Relaxed structures: In0.8125Ga0.1875P/Cd0.875Mg0.125S0.8125Te0.1875 on InP(110)

Each layer is strained to the substrate's lattice, and an alloy is one quasirandom cell.

Bulk Cd0.875Mg0.125S0.8125Te0.1875, strained in its (110) plane (14 Cd, 2 Mg, 13 S and 3 Te atoms), relaxed in r2SCAN+rVV10:
32
Lattice="8.3226 0 0 0 11.77 0 0 0 8.5421" pbc="T T T"
Cd 4.156 0.051 1.068
S 2.146 4.374 1.116
S 6.167 4.36 1.097
Cd 4.152 5.949 1.08
S 2.153 10.29 1.122
S 6.183 10.281 1.122
Cd 8.32 5.739 1.195
Cd 0.016 11.611 1.193
Cd 6.222 2.767 3.084
S 0.018 7.397 3.149
S 4.134 1.349 3.241
S 0.044 1.412 3.179
Cd 2.126 2.899 3.203
S 4.144 7.375 3.177
Cd 6.219 8.819 3.214
Cd 2.105 8.858 3.205
Cd 0.149 5.897 5.177
Cd 8.312 11.659 5.211
Mg 4.165 0.039 5.316
S 2.163 4.388 5.277
Cd 4.061 6.08 5.342
S 6.131 10.334 5.274
S 2.185 10.354 5.278
Te 6.204 4.343 5.353
S 4.16 1.389 7.429
Te 8.29 1.452 7.498
Cd 2.212 3.067 7.458
Te 0.022 7.391 7.499
S 4.141 7.399 7.512
Cd 6.106 9.01 7.455
Cd 2.219 9.054 7.463
Mg 6.012 2.934 7.686

A superlattice of the two layers (28 Cd, 6 Ga, 26 In, 4 Mg, 32 P, 26 S and 6 Te atoms), relaxed in r2SCAN:
128
Lattice="8.3226 0 0 0 11.77 0 0 0 33.3368" pbc="T T T"
P 6.206 4.421 1.04
P 2.145 4.461 1
P 6.212 10.341 1.038
In 4.186 5.941 1.127
P 2.136 10.336 1.095
In 4.169 0.041 1.158
In 0.003 5.81 1.159
In 0.017 11.699 1.225
P 0.007 1.623 3.116
In 2.138 3.034 3.102
P 0.002 7.455 3.116
In 6.206 8.896 3.122
P 4.178 1.511 3.223
In 6.208 3.055 3.176
In 2.139 8.886 3.177
P 4.183 7.345 3.25
P 2.181 4.594 5.128
P 6.153 10.491 5.126
Ga 4.191 0.113 5.16
In 8.312 0.131 5.165
Ga 4.178 5.924 5.182
In 8.309 5.946 5.165
P 2.187 10.527 5.162
P 6.15 4.517 5.274
P 4.261 1.575 7.074
In 2.113 3.022 7.131
P 4.162 7.37 7.077
In 2.121 8.917 7.141
In 6.207 8.91 7.126
P 8.217 1.695 7.164
Ga 6.203 3.03 7.153
P 0.003 7.49 7.166
P 6.223 4.402 9.115
In 4.176 0.101 9.178
In 8.301 0.107 9.177
P 2.086 4.486 9.209
In 4.175 5.933 9.189
In 8.299 5.936 9.187
P 2.088 10.404 9.201
P 6.229 10.372 9.206
P 0.002 1.599 11.234
P 8.313 7.46 11.242
P 4.159 1.483 11.323
In 2.117 3.025 11.287
In 6.204 3.015 11.266
P 4.17 7.345 11.328
In 2.117 8.914 11.281
In 6.203 8.905 11.284
Ga 4.177 0.124 13.278
In 8.303 0.115 13.279
P 6.134 4.527 13.342
P 2.177 4.612 13.292
Ga 4.171 5.954 13.28
In 8.298 5.953 13.287
P 2.183 10.52 13.298
P 6.134 10.493 13.292
P 4.254 1.551 15.191
In 2.105 2.964 15.228
Ga 6.19 2.974 15.163
P 4.159 7.32 15.214
In 2.115 8.829 15.204
In 6.196 8.836 15.227
P 8.205 1.688 15.266
P 8.313 7.455 15.315
Cd 4.175 0.006 17.2
Cd 8.293 0.009 17.159
S 6.213 4.228 17.167
Cd 8.292 5.823 17.246
Cd 4.153 5.818 17.25
S 6.23 10.227 17.35
S 2.076 10.28 17.283
S 2.069 4.311 17.391
Cd 6.215 2.65 19.192
S 0.016 7.319 19.342
S 4.124 1.238 19.44
S 0.033 1.297 19.354
Cd 2.105 2.778 19.449
S 4.128 7.295 19.35
Cd 6.219 8.728 19.438
Cd 2.09 8.808 19.372
Cd 0.138 5.791 21.345
Cd 8.309 11.552 21.383
Te 6.187 4.239 21.469
S 2.166 4.304 21.487
Cd 4.062 6.008 21.526
S 6.118 10.249 21.486
S 2.195 10.269 21.469
Mg 4.167 11.738 21.527
S 4.166 1.305 23.635
Cd 2.212 8.952 23.646
Te 8.29 1.355 23.672
Cd 2.21 2.974 23.657
Te 0.015 7.287 23.673
S 4.139 7.298 23.714
Cd 6.103 8.912 23.656
Mg 6.023 2.849 23.828
S 6.168 4.255 25.8
Cd 4.153 5.847 25.828
Cd 4.156 11.724 25.815
S 2.138 4.281 25.854
Cd 8.313 5.651 25.922
S 2.15 10.191 25.853
S 6.186 10.188 25.86
Cd 0.016 11.526 25.922
Cd 6.219 2.675 27.799
S 0.04 1.313 27.923
Cd 2.127 2.791 27.927
S 0.017 7.298 27.888
S 4.147 7.264 27.939
Cd 6.215 8.72 27.948
Cd 2.113 8.757 27.941
S 4.138 1.249 27.995
Cd 0.155 5.763 29.895
Cd 0.004 11.524 29.935
S 2.179 4.283 29.993
S 2.209 10.249 30.017
S 6.127 10.246 29.996
Te 6.198 4.232 30.088
Cd 4.065 5.987 30.125
Mg 4.171 11.724 30.078
S 4.158 1.299 32.226
Te 0.003 1.39 32.189
Cd 2.239 3.067 32.24
Te 0.028 7.361 32.158
Cd 6.104 9.01 32.237
S 4.149 7.339 32.297
Cd 2.23 9.053 32.282
Mg 6.025 2.845 32.435
